Relaxed structures from a DFT study of the CsCl-type IrAl(110) / about 10 Å of melt-quenched TiN / CsCl-type IrAl(110) junction

They can include metastable forms and reference structures, such as a clean host or a free molecule. Learned potentials proposed many of the starting structures, and made any amorphous part.

The stack (Al60Ir60N35Ti35), relaxed in r2SCAN under constraints:
190
Lattice="8.9808 0 0 2.9936 8.4672 0 0 0 43" pbc="T T F"
Al 1.497 0 6.5
Al 4.49 0 6.5
Al 7.484 0 6.5
Ir 2.994 2.117 6.5
Ir 5.987 2.117 6.5
Ir 8.981 2.117 6.5
Al 1.497 4.234 6.5
Al 4.49 4.234 6.5
Al 7.484 4.234 6.5
Ir 2.994 6.35 6.5
Ir 5.987 6.35 6.5
Ir 8.981 6.35 6.5
Ir 0 0 8.617
Ir 2.994 0 8.617
Ir 5.987 0 8.617
Al 1.497 2.117 8.617
Al 4.49 2.117 8.617
Al 7.484 2.117 8.617
Ir 2.994 4.234 8.617
Ir 5.987 4.234 8.617
Ir 8.981 4.234 8.617
Al 4.49 6.35 8.617
Al 7.484 6.35 8.617
Al 10.478 6.35 8.617
Al 1.504 0.006 10.716
Al 4.491 0.005 10.707
Al 7.479 0.006 10.713
Ir 2.995 2.125 10.746
Ir 5.984 2.121 10.745
Ir 8.981 2.113 10.74
Al 4.5 4.237 10.712
Al 7.488 4.232 10.714
Al 10.47 4.233 10.717
Ir 2.997 6.35 10.723
Ir 5.992 6.354 10.725
Ir 8.976 6.352 10.717
Ir 3.01 0 12.826
Ir 8.982 0.007 12.812
Ir 8.978 4.239 12.818
Ir 3.007 4.251 12.833
Ir 5.99 4.254 12.824
Al 4.501 6.367 12.848
Al 10.471 6.356 12.811
Ir 8.963 8.452 12.819
Al 1.51 2.124 12.902
Al 4.459 2.112 12.898
Al 7.474 2.13 12.878
Al 7.474 6.346 12.87
Al 1.534 0.033 14.903
Al 7.448 0.067 14.948
Al 1.571 4.227 14.896
Al 4.544 4.209 14.921
Ir 2.956 6.47 14.93
Ir 5.967 2.113 14.954
Ir 8.942 2.125 14.98
Ir 9.022 6.317 14.958
Ir 5.947 6.361 15.035
Ir 2.998 2.104 15.106
Al 7.433 4.212 15.136
Al 7.568 8.457 15.091
N 2.638 5.177 16.662
Ti 7.6 6.087 17.121
Ti 7.229 2.304 17.159
Ti 4.321 6.119 17.239
Ti 10.381 6.664 17.185
Ti 0.29 0.561 17.279
Ti 9.604 3.903 17.317
N 7.399 4.198 17.295
Ti 2.996 0.126 17.356
Ti 3.557 3.185 17.567
N 7.438 0.104 17.689
Ti 5.489 0.391 18.257
N 4.362 7.813 18.339
N 9.051 2.153 18.45
N 9.26 5.652 18.388
N 4.624 4.675 18.477
N 3.7 1.467 18.615
N 6.958 7.235 18.56
N 2.111 3.641 18.725
N 6.209 2.203 18.845
Ti 6.314 4.057 19.202
Ti 7.82 0.957 19.735
Ti 1.893 1.779 19.723
Ti 9.401 3.978 19.86
Ti 8.239 6.608 19.859
N 5.897 0.019 20.133
Ti 3.326 4.521 20.123
Ti 5.426 7.319 20.071
Ti 4.837 1.834 20.422
N 7.735 4.646 20.465
N 4.182 6.145 20.923
N 9.191 2.276 21.103
N 3.02 2.813 21.065
N 5.46 3.653 21.131
N 10.483 5.108 21.073
N 11.196 8.046 21.118
N 2.224 0.353 21.162
N 6.925 6.823 21.437
Ti 7.349 3.071 21.877
Ti 6.498 0.086 22.13
Ti 0.456 0.589 22.148
Ti 5.64 5.454 22.175
Ti 2.679 6.201 22.305
N 4.821 1.255 22.427
Ti 1.466 3.445 22.357
Ti 8.587 5.666 22.402
Ti 4.164 3.155 22.63
Ti 6.397 8.288 22.749
N 7.497 1.473 23.14
N 7.319 4.431 23.274
N 4.048 5.167 23.476
N 8.677 7.379 23.539
N 10.203 5.155 23.619
N 11.558 7.639 23.716
N 1.703 0.351 23.892
N 6.012 6.521 23.911
N 1.128 2.759 24.308
Ti 5.736 1.557 24.433
N 4.25 2.951 24.577
Ti 8.802 1.103 24.676
Ti 4.274 7.008 24.69
Ti 8.691 4.002 24.79
Ti 2.748 4.324 24.787
Ti 5.743 4.425 24.761
Ti 10.143 6.758 24.784
Ti 2.79 1.681 25.002
Ti 7.34 7.026 25.144
N 4.265 0.442 25.167
N 6.9 2.901 25.301
N 8.581 5.604 25.866
Al 7.368 0.494 27.124
Al 4.378 0.582 27.137
Ir 2.814 6.808 27.142
Ir 6.007 2.693 27.239
Al 1.349 0.456 27.285
Ir 8.892 2.571 27.344
Al 4.319 4.706 27.263
Al 10.325 4.7 27.284
Al 7.417 4.783 27.32
Ir 5.798 6.799 27.289
Ir 2.839 2.614 27.38
Ir 8.845 6.959 27.407
Ir 8.848 0.436 29.413
Ir 2.862 0.465 29.418
Ir 5.865 0.511 29.396
Al 1.352 2.588 29.399
Al 4.384 2.597 29.361
Al 7.375 2.591 29.366
Ir 2.863 4.731 29.442
Ir 5.856 4.706 29.442
Al 4.335 6.816 29.37
Al 7.324 6.842 29.408
Al 10.372 6.835 29.397
Ir 8.857 4.727 29.45
Al 1.369 0.467 31.52
Al 4.365 0.478 31.516
Al 7.348 0.474 31.52
Ir 2.867 2.587 31.512
Ir 5.86 2.586 31.516
Ir 8.852 2.578 31.516
Al 4.36 4.706 31.534
Al 7.351 4.705 31.535
Al 10.352 4.709 31.54
Ir 2.864 6.825 31.534
Ir 5.855 6.822 31.524
Ir 8.848 6.834 31.52
Ir 2.864 0.467 33.631
Ir 5.857 0.467 33.631
Ir 8.851 0.467 33.631
Al 1.367 2.584 33.631
Al 4.36 2.584 33.631
Al 7.354 2.584 33.631
Ir 2.864 4.701 33.631
Ir 5.857 4.701 33.631
Ir 8.851 4.701 33.631
Al 4.36 6.818 33.631
Al 7.354 6.818 33.631
Al 10.348 6.818 33.631
Al 1.367 0.467 35.747
Al 4.36 0.467 35.747
Al 7.354 0.467 35.747
Ir 2.864 2.584 35.747
Ir 5.857 2.584 35.747
Ir 8.851 2.584 35.747
Al 4.36 4.701 35.747
Al 7.354 4.701 35.747
Al 10.348 4.701 35.747
Ir 2.864 6.818 35.747
Ir 5.857 6.818 35.747
Ir 8.851 6.818 35.747

The stack (Al60Ir60N35Ti35), relaxed in r2SCAN under constraints:
190
Lattice="8.9808 0 0 2.9936 8.4672 0 0 0 43" pbc="T T F"
Al 1.497 0 6.5
Al 4.49 0 6.5
Al 7.484 0 6.5
Ir 2.994 2.117 6.5
Ir 5.987 2.117 6.5
Ir 8.981 2.117 6.5
Al 1.497 4.234 6.5
Al 4.49 4.234 6.5
Al 7.484 4.234 6.5
Ir 2.994 6.35 6.5
Ir 5.987 6.35 6.5
Ir 8.981 6.35 6.5
Ir 0 0 8.617
Ir 2.994 0 8.617
Ir 5.987 0 8.617
Al 1.497 2.117 8.617
Al 4.49 2.117 8.617
Al 7.484 2.117 8.617
Ir 2.994 4.234 8.617
Ir 5.987 4.234 8.617
Ir 8.981 4.234 8.617
Al 4.49 6.35 8.617
Al 7.484 6.35 8.617
Al 10.478 6.35 8.617
Ir 2.998 2.11 10.744
Ir 5.985 2.114 10.731
Ir 8.986 2.106 10.727
Al 4.499 4.234 10.708
Al 7.486 4.229 10.705
Al 10.462 4.23 10.703
Ir 2.987 6.35 10.726
Ir 8.976 6.34 10.733
Ir 5.993 6.359 10.732
Al 4.493 8.462 10.723
Al 7.49 8.459 10.724
Al 10.476 8.461 10.724
Al 7.496 2.1 12.839
Ir 2.975 4.243 12.796
Ir 5.998 4.233 12.799
Ir 8.967 4.213 12.815
Al 4.473 6.35 12.818
Ir 8.978 8.44 12.822
Ir 3.014 8.463 12.849
Al 1.53 2.112 12.864
Al 4.484 2.097 12.871
Al 7.474 6.327 12.912
Al 10.477 6.358 12.869
Ir 5.995 8.439 12.878
Al 4.434 4.174 14.836
Ir 6.049 2.101 14.867
Al 1.49 4.202 14.926
Al 1.55 0.148 14.974
Ir 9.024 2.119 14.969
Ir 5.837 6.191 14.979
Ir 3.01 6.29 15.02
Ir 9.02 6.304 14.961
Al 10.497 8.445 15.036
Al 7.49 8.457 15.024
Ir 3.019 2.171 15.086
Al 7.52 4.241 15.133
N 4.373 7.354 16.325
N 7.221 8.102 16.882
Ti 7.709 2.195 17.129
Ti 5.457 3.439 17.207
Ti 10.427 5.958 17.181
Ti 1.43 2.379 17.309
Ti 7.198 6.151 17.323
N 7.3 4.123 17.449
Ti 9.078 8.219 17.415
Ti 4.428 5.929 17.686
Ti 3.864 1.195 17.791
Ti 3.251 8.373 17.75
N 5.939 1.694 17.885
N 10.4 4.172 17.905
N 8.837 6.416 18.323
N 2.813 6.552 18.532
N 2.016 0.921 18.555
N 4.324 4.031 18.633
N 8.648 2.025 18.819
N 5.927 6.364 18.876
Ti 8.688 4.407 18.956
Ti 2.594 4.43 19.474
N 4.547 0.564 19.631
Ti 6.815 1.274 19.662
Ti 5.829 8.031 19.888
Ti 5.683 4.67 20.145
Ti 1.024 1.725 20.263
Ti 8.565 6.917 20.265
Ti 11.422 7.057 20.414
N 10.136 5.502 20.466
N 6.061 2.79 20.579
N 7.752 4.911 20.743
Ti 4.234 2.097 20.857
N 2.45 3.106 21.04
N 4.144 8.364 21.002
N 9.905 8.23 21.135
N 6.944 7.485 21.585
Ti 9.473 4.155 21.812
N 5.249 5.24 21.941
N 8.751 2.247 22.061
Ti 3.419 4.648 22.293
Ti 8.579 0.286 22.432
Ti 6.819 2.783 22.447
Ti 7.08 5.783 22.429
N 2.905 6.558 22.409
Ti 4.851 7.244 22.526
N 4.804 1.684 22.621
Ti 8.699 8.351 22.713
N 8.62 6.341 23.581
N 10.307 4.239 23.67
N 1.21 0.254 23.797
Ti 10.596 6.306 23.82
Ti 1.01 2.223 23.934
N 4.077 4.26 24.107
N 10.36 8.307 24.058
N 5.977 6.826 24.181
Ti 4.55 2.378 24.369
N 6.433 2.958 24.412
Ti 7.972 3.912 25.094
Ti 7.627 6.905 25.115
Ti 2.691 0.288 25.172
N 4.765 0.441 25.222
N 2.655 2.211 25.182
Ti 6.737 1.144 25.333
N 8.722 2.032 25.318
Ti 2.455 4.178 25.345
Ti 4.919 5.487 25.265
N 2.938 6.266 25.355
Ti 2.94 8.25 25.367
N 6.992 5.331 26.109
Al 8.976 2.115 27.271
Al 2.881 2.158 27.356
Al 2.9 6.3 27.37
Ir 4.531 0.003 27.478
Ir 4.518 8.417 27.551
Ir 7.497 0.032 27.67
Ir 4.41 4.228 27.657
Ir 10.369 4.237 27.69
Al 6.002 6.324 27.662
Al 9.051 6.363 27.677
Al 5.923 2.162 27.804
Ir 7.406 4.134 27.753
Al 2.976 0.013 29.674
Al 5.945 0.02 29.728
Al 8.973 0.015 29.713
Al 2.933 4.246 29.711
Ir 1.462 2.103 29.75
Ir 4.414 2.111 29.778
Ir 7.466 2.123 29.817
Al 5.915 4.236 29.769
Al 8.939 4.227 29.764
Ir 4.452 6.363 29.77
Ir 7.454 6.377 29.756
Ir 10.454 6.377 29.809
Ir 1.465 0.007 31.864
Ir 4.448 0.005 31.859
Ir 7.454 0.018 31.876
Al 2.938 2.119 31.868
Al 5.947 2.122 31.865
Al 8.959 2.123 31.874
Ir 4.442 4.238 31.869
Ir 10.442 4.242 31.869
Ir 7.444 4.263 31.873
Al 2.963 6.365 31.881
Al 5.94 6.366 31.867
Al 8.953 6.371 31.879
Al 2.956 0.015 33.978
Al 5.95 0.015 33.978
Al 8.943 0.015 33.978
Ir 1.459 2.132 33.978
Ir 4.453 2.132 33.978
Ir 7.446 2.132 33.978
Al 2.956 4.249 33.978
Al 5.95 4.249 33.978
Al 8.943 4.249 33.978
Ir 4.453 6.365 33.978
Ir 7.446 6.365 33.978
Ir 10.44 6.365 33.978
Ir 1.459 0.015 36.094
Ir 4.453 0.015 36.094
Ir 7.446 0.015 36.094
Al 2.956 2.132 36.094
Al 5.95 2.132 36.094
Al 8.943 2.132 36.094
Ir 4.453 4.249 36.094
Ir 7.446 4.249 36.094
Ir 10.44 4.249 36.094
Al 2.956 6.365 36.094
Al 5.95 6.365 36.094
Al 8.943 6.365 36.094

The stack (Al60Ir60N35Ti35), relaxed in r2SCAN under constraints:
190
Lattice="8.9808 0 0 2.9936 8.4672 0 0 0 43" pbc="T T F"
Al 1.497 0 6.5
Al 4.49 0 6.5
Al 7.484 0 6.5
Ir 2.994 2.117 6.5
Ir 5.987 2.117 6.5
Ir 8.981 2.117 6.5
Al 1.497 4.234 6.5
Al 4.49 4.234 6.5
Al 7.484 4.234 6.5
Ir 2.994 6.35 6.5
Ir 5.987 6.35 6.5
Ir 8.981 6.35 6.5
Ir 0 0 8.617
Ir 2.994 0 8.617
Ir 5.987 0 8.617
Al 1.497 2.117 8.617
Al 4.49 2.117 8.617
Al 7.484 2.117 8.617
Ir 2.994 4.234 8.617
Ir 5.987 4.234 8.617
Ir 8.981 4.234 8.617
Al 4.49 6.35 8.617
Al 7.484 6.35 8.617
Al 10.478 6.35 8.617
Al 4.503 0.002 10.688
Ir 2.988 2.136 10.719
Ir 5.994 2.112 10.739
Ir 8.975 2.112 10.735
Al 4.495 4.234 10.735
Al 7.478 4.228 10.733
Al 10.474 4.232 10.74
Ir 2.992 6.342 10.729
Ir 5.992 6.344 10.721
Ir 8.986 6.343 10.742
Al 4.477 8.466 10.701
Al 10.481 8.459 10.71
Ir 3.013 0.026 12.735
Al 4.488 2.141 12.83
Al 4.519 6.343 12.85
Al 7.496 6.337 12.836
Ir 8.984 8.457 12.822
Ir 11.963 8.45 12.81
Al 1.463 2.118 12.881
Al 7.5 2.111 12.886
Ir 5.989 4.236 12.869
Ir 8.963 4.2 12.866
Ir 2.993 4.255 12.854
Al 10.49 6.335 12.896
Al 4.577 8.462 14.787
Al 4.485 0 14.895
Ir 3.026 2.112 14.916
Ir 5.994 2.064 14.893
Ir 8.968 6.332 14.928
Ir 6.051 6.397 14.919
Al 10.43 4.118 14.954
Ir 3.08 6.465 14.981
Ir 8.876 1.919 15.121
Al 4.48 4.275 15.088
Al 10.292 8.376 15.101
Al 7.442 4.214 15.232
N 9.361 4.833 16.476
N 6.061 3.498 16.592
N 3.464 5.139 16.688
Ti 9.04 0.235 17.122
Ti 2.841 1.072 17.176
Ti 10.717 6.014 17.268
Ti 5.003 6.356 17.274
N 10.213 8.053 17.378
Ti 6.659 1.695 17.504
Ti 9.314 3.079 17.495
Ti 4.319 3.343 17.705
Ti 8.188 7.688 17.654
N 4.645 1.17 17.838
N 4.655 8.068 18.066
N 2.191 2.601 18.252
Ti 6.832 4.466 18.36
N 6.993 6.43 18.541
N 8.521 1.446 18.634
N 4.884 5.118 18.871
N 6.048 2.807 19.225
N 8.687 4.203 19.15
N 10.804 6.001 19.259
Ti 10.697 8.176 19.523
Ti 1.693 3.842 19.643
N 8.799 7.942 19.627
Ti 1.398 0.953 19.661
Ti 4.96 1.155 19.896
Ti 8.654 6.04 20.097
Ti 5.688 6.84 20.142
Ti 7.894 2.74 20.341
N 3.144 0.356 20.39
Ti 4.79 3.935 20.396
N 3.485 7.914 20.798
N 0.846 2.319 20.952
Ti 2.674 6.037 21.022
N 2.85 4.04 21.146
N 7.29 0.989 21.286
N 4.735 5.623 21.645
N 7.298 6.784 21.57
N 4.664 2.184 21.694
N 9.867 5.777 21.76
Ti 9.016 0.824 22.197
Ti 3.767 0.172 22.272
N 7.767 3.563 22.27
Ti 10.014 3.767 22.297
Ti 6.568 5.136 22.446
Ti 6.262 1.819 22.676
Ti 3.9 3.777 22.916
Ti 8.813 6.847 22.936
Ti 4.126 6.629 23.367
N 5.424 0.199 23.604
N 2.493 4.785 23.767
N 11.478 7.987 23.825
N 0.812 2.2 23.865
N 5.613 8.107 23.872
N 5.253 4.724 23.991
N 7.638 5.689 24.032
Ti 8.231 3.647 24.304
N 3.818 2.429 24.505
N 6.853 2.289 24.634
Ti 2.033 3.261 25.004
Ti 0.964 0.32 25.073
Ti 6.988 0.373 25.084
Ti 3.944 0.579 25.119
Ti 11.13 6.107 25.149
Ti 5.902 6.303 25.124
Ti 5.361 3.317 25.303
N 4.009 6.714 25.386
N 9.507 4.56 25.541
Ti 8.556 6.3 25.618
Al 4.061 6.664 27.307
Ir 2.538 0.409 27.44
Ir 5.531 0.41 27.4
Ir 8.552 0.436 27.45
Ir 5.634 4.559 27.536
Al 1.094 2.47 27.638
Al 4.018 2.503 27.635
Al 7.12 2.502 27.553
Ir 2.604 4.595 27.624
Ir 8.705 4.611 27.574
Al 6.972 6.762 27.643
Al 10.169 6.819 27.659
Al 1.08 0.374 29.625
Al 4.075 0.377 29.623
Al 7.074 0.387 29.62
Al 4.102 4.615 29.628
Al 7.086 4.609 29.635
Ir 2.585 2.467 29.744
Ir 5.586 2.475 29.705
Ir 8.572 2.495 29.726
Al 10.098 4.614 29.682
Ir 2.613 6.75 29.713
Ir 5.561 6.745 29.7
Ir 8.572 6.736 29.689
Ir 2.586 0.375 31.801
Ir 5.583 0.368 31.781
Ir 8.574 0.382 31.792
Al 1.088 2.493 31.827
Al 4.093 2.488 31.818
Al 7.076 2.493 31.817
Ir 2.598 4.611 31.794
Ir 5.583 4.611 31.781
Ir 8.575 4.622 31.79
Al 4.088 6.734 31.824
Al 7.07 6.733 31.803
Al 10.081 6.732 31.805
Al 1.093 0.377 33.907
Al 4.086 0.377 33.907
Al 7.08 0.377 33.907
Ir 2.59 2.494 33.907
Ir 5.583 2.494 33.907
Ir 8.577 2.494 33.907
Al 4.086 4.61 33.907
Al 7.08 4.61 33.907
Al 10.074 4.61 33.907
Ir 2.59 6.727 33.907
Ir 5.583 6.727 33.907
Ir 8.577 6.727 33.907
Ir 2.59 0.377 36.024
Ir 5.583 0.377 36.024
Ir 8.577 0.377 36.024
Al 1.093 2.494 36.024
Al 4.086 2.494 36.024
Al 7.08 2.494 36.024
Ir 2.59 4.61 36.024
Ir 5.583 4.61 36.024
Ir 8.577 4.61 36.024
Al 4.086 6.727 36.024
Al 7.08 6.727 36.024
Al 10.074 6.727 36.024

One of the parted halves (Al30Ir30N35Ti35), relaxed in r2SCAN with the first 24 atoms held:
130
Lattice="8.9808 0 0 2.9936 8.4672 0 0 0 43" pbc="T T F"
Al 1.497 0 6.5
Al 4.49 0 6.5
Al 7.484 0 6.5
Ir 2.994 2.117 6.5
Ir 5.987 2.117 6.5
Ir 8.981 2.117 6.5
Al 1.497 4.234 6.5
Al 4.49 4.234 6.5
Al 7.484 4.234 6.5
Ir 2.994 6.35 6.5
Ir 5.987 6.35 6.5
Ir 8.981 6.35 6.5
Ir 0 0 8.617
Ir 2.994 0 8.617
Ir 5.987 0 8.617
Al 1.497 2.117 8.617
Al 4.49 2.117 8.617
Al 7.484 2.117 8.617
Ir 2.994 4.234 8.617
Ir 5.987 4.234 8.617
Ir 8.981 4.234 8.617
Al 4.49 6.35 8.617
Al 7.484 6.35 8.617
Al 10.478 6.35 8.617
Ir 2.998 2.111 10.744
Ir 5.985 2.115 10.731
Ir 8.986 2.107 10.726
Al 4.5 4.235 10.709
Al 7.485 4.23 10.706
Al 10.462 4.231 10.705
Ir 2.987 6.35 10.726
Ir 8.976 6.34 10.733
Ir 5.993 6.36 10.732
Al 4.492 8.463 10.723
Al 7.49 8.46 10.724
Al 10.476 8.461 10.724
Al 7.495 2.103 12.839
Ir 2.975 4.244 12.797
Ir 5.998 4.235 12.8
Ir 8.966 4.214 12.816
Al 4.473 6.351 12.819
Ir 8.978 8.441 12.821
Ir 3.013 8.464 12.85
Al 1.529 2.114 12.863
Al 4.484 2.1 12.87
Al 7.473 6.327 12.912
Al 10.477 6.359 12.869
Ir 5.995 8.442 12.877
Al 4.436 4.177 14.84
Ir 6.047 2.102 14.865
Al 1.49 4.205 14.926
Al 1.551 0.149 14.973
Ir 9.023 2.12 14.967
Ir 5.837 6.193 14.979
Ir 3.007 6.294 15.024
Ir 9.02 6.305 14.961
Al 10.494 8.446 15.038
Al 7.494 8.457 15.013
Ir 3.02 2.173 15.088
Al 7.52 4.243 15.157
N 4.373 7.355 16.326
N 7.219 8.088 16.863
Ti 7.704 2.194 17.122
Ti 5.45 3.438 17.219
Ti 10.422 5.964 17.186
Ti 1.425 2.387 17.305
Ti 7.198 6.149 17.327
N 7.306 4.123 17.425
Ti 9.072 8.217 17.427
Ti 4.422 5.925 17.684
Ti 3.252 8.373 17.745
Ti 3.859 1.181 17.754
N 5.936 1.693 17.878
N 10.393 4.179 17.909
N 8.831 6.42 18.338
N 2.022 0.927 18.542
N 2.811 6.557 18.538
N 4.319 4.031 18.647
N 8.654 2.023 18.803
N 5.92 6.36 18.871
Ti 8.682 4.415 18.958
Ti 2.587 4.457 19.477
N 4.563 0.541 19.604
Ti 6.837 1.271 19.656
Ti 5.832 8.029 19.887
Ti 1.037 1.73 20.243
Ti 5.684 4.688 20.158
Ti 8.564 6.947 20.295
Ti 11.429 7.059 20.429
N 6.081 2.805 20.525
N 10.133 5.515 20.473
Ti 4.228 2.134 20.751
N 7.768 4.907 20.759
N 2.445 3.117 21.007
N 4.123 8.374 20.988
N 9.902 8.24 21.153
N 6.9 7.459 21.572
Ti 9.488 4.129 21.785
N 8.72 2.261 22.045
N 5.301 5.157 21.995
Ti 3.448 4.619 22.327
Ti 8.572 0.323 22.417
Ti 6.764 2.789 22.419
N 2.95 6.522 22.41
N 4.744 1.707 22.511
Ti 7.114 5.78 22.457
Ti 4.868 7.22 22.485
Ti 8.688 8.383 22.795
N 10.431 4.231 23.583
N 1.186 0.301 23.741
N 8.633 6.285 23.666
Ti 10.624 6.293 23.819
Ti 0.897 2.252 24.067
N 6.007 6.853 24.127
N 10.44 8.231 24.065
N 4.175 4.291 24.237
Ti 4.464 2.294 24.283
N 6.311 2.947 24.408
Ti 2.744 0.328 24.922
Ti 7.769 3.88 25.036
N 4.846 0.413 25.082
Ti 6.78 1.181 25.114
N 2.613 2.254 25.168
Ti 2.563 4.209 25.15
Ti 7.644 6.864 25.158
Ti 5.063 5.72 25.328
Ti 3.023 8.155 25.318
N 8.567 2.007 25.468
N 2.888 6.225 25.498
N 6.854 5.309 26.04

One of the parted halves (Al30Ir30N35Ti35, net moment 1.1 μB), relaxed in r2SCAN with the first 24 atoms held:
130
Lattice="8.9808 0 0 2.9936 8.4672 0 0 0 43" pbc="T T F"
Al 1.497 0 6.5
Al 4.49 0 6.5
Al 7.484 0 6.5
Ir 2.994 2.117 6.5
Ir 5.987 2.117 6.5
Ir 8.981 2.117 6.5
Al 1.497 4.234 6.5
Al 4.49 4.234 6.5
Al 7.484 4.234 6.5
Ir 2.994 6.35 6.5
Ir 5.987 6.35 6.5
Ir 8.981 6.35 6.5
Ir 0 0 8.617
Ir 2.994 0 8.617
Ir 5.987 0 8.617
Al 1.497 2.117 8.617
Al 4.49 2.117 8.617
Al 7.484 2.117 8.617
Ir 2.994 4.234 8.617
Ir 5.987 4.234 8.617
Ir 8.981 4.234 8.617
Al 4.49 6.35 8.617
Al 7.484 6.35 8.617
Al 10.478 6.35 8.617
Ir 2.998 2.111 10.744
Ir 5.985 2.115 10.731
Ir 8.986 2.107 10.727
Al 4.5 4.235 10.709
Al 7.486 4.23 10.706
Al 10.462 4.231 10.705
Ir 2.987 6.35 10.726
Ir 8.976 6.34 10.733
Ir 5.993 6.36 10.732
Al 4.492 8.463 10.723
Al 7.49 8.46 10.724
Al 10.476 8.461 10.724
Al 7.495 2.102 12.839
Ir 2.975 4.244 12.797
Ir 5.998 4.235 12.799
Ir 8.966 4.213 12.816
Al 4.473 6.351 12.819
Ir 8.979 8.44 12.822
Ir 3.013 8.464 12.85
Al 1.529 2.114 12.863
Al 4.485 2.1 12.87
Al 7.474 6.326 12.913
Al 10.478 6.359 12.87
Ir 5.995 8.441 12.877
Al 4.436 4.175 14.839
Ir 6.048 2.101 14.865
Al 1.49 4.205 14.927
Al 1.55 0.15 14.973
Ir 9.024 2.121 14.968
Ir 5.836 6.192 14.979
Ir 3.009 6.293 15.023
Ir 9.021 6.304 14.962
Al 10.495 8.446 15.039
Al 7.494 8.457 15.011
Ir 3.02 2.173 15.087
Al 7.52 4.243 15.154
N 4.372 7.356 16.327
N 7.22 8.085 16.86
Ti 7.704 2.195 17.122
Ti 5.45 3.442 17.22
Ti 10.423 5.966 17.187
Ti 1.425 2.387 17.307
Ti 7.2 6.147 17.328
N 7.306 4.124 17.431
Ti 9.071 8.216 17.429
Ti 3.86 1.179 17.748
Ti 4.423 5.927 17.684
Ti 3.253 8.374 17.747
N 5.935 1.695 17.873
N 10.395 4.181 17.91
N 8.832 6.421 18.341
N 2.028 0.928 18.544
N 2.813 6.56 18.54
N 4.319 4.033 18.647
N 8.657 2.019 18.8
N 5.919 6.363 18.871
Ti 8.684 4.419 18.959
Ti 2.587 4.459 19.478
N 4.575 0.533 19.597
Ti 6.839 1.268 19.653
Ti 5.839 8.031 19.889
Ti 1.04 1.728 20.243
Ti 5.687 4.691 20.153
Ti 8.569 6.956 20.301
Ti 11.433 7.063 20.431
N 6.085 2.805 20.518
N 10.138 5.518 20.475
Ti 4.231 2.133 20.742
N 7.77 4.909 20.759
N 2.451 3.116 21.005
N 4.128 8.374 20.992
N 9.907 8.245 21.157
N 6.908 7.467 21.579
Ti 9.485 4.131 21.782
N 8.729 2.258 22.049
N 5.303 5.162 21.988
Ti 3.452 4.622 22.324
Ti 8.576 0.316 22.432
Ti 6.766 2.788 22.408
N 2.951 6.521 22.413
N 4.752 1.712 22.502
Ti 7.115 5.783 22.459
Ti 4.872 7.221 22.484
Ti 8.694 8.393 22.811
N 10.423 4.217 23.586
N 8.63 6.248 23.696
N 1.186 0.289 23.755
Ti 10.628 6.284 23.827
Ti 0.913 2.249 24.039
N 6.009 6.847 24.125
N 10.444 8.224 24.079
N 4.171 4.292 24.229
Ti 4.474 2.294 24.274
N 6.314 2.967 24.392
Ti 2.743 0.317 24.931
Ti 7.783 3.94 24.975
N 4.858 0.423 25.055
Ti 6.807 1.209 25.105
Ti 2.568 4.195 25.149
N 2.623 2.243 25.167
Ti 7.645 6.878 25.164
Ti 5.073 5.709 25.327
N 8.584 2.11 25.421
Ti 3.015 8.127 25.355
N 2.885 6.208 25.509
N 6.865 5.309 26.038
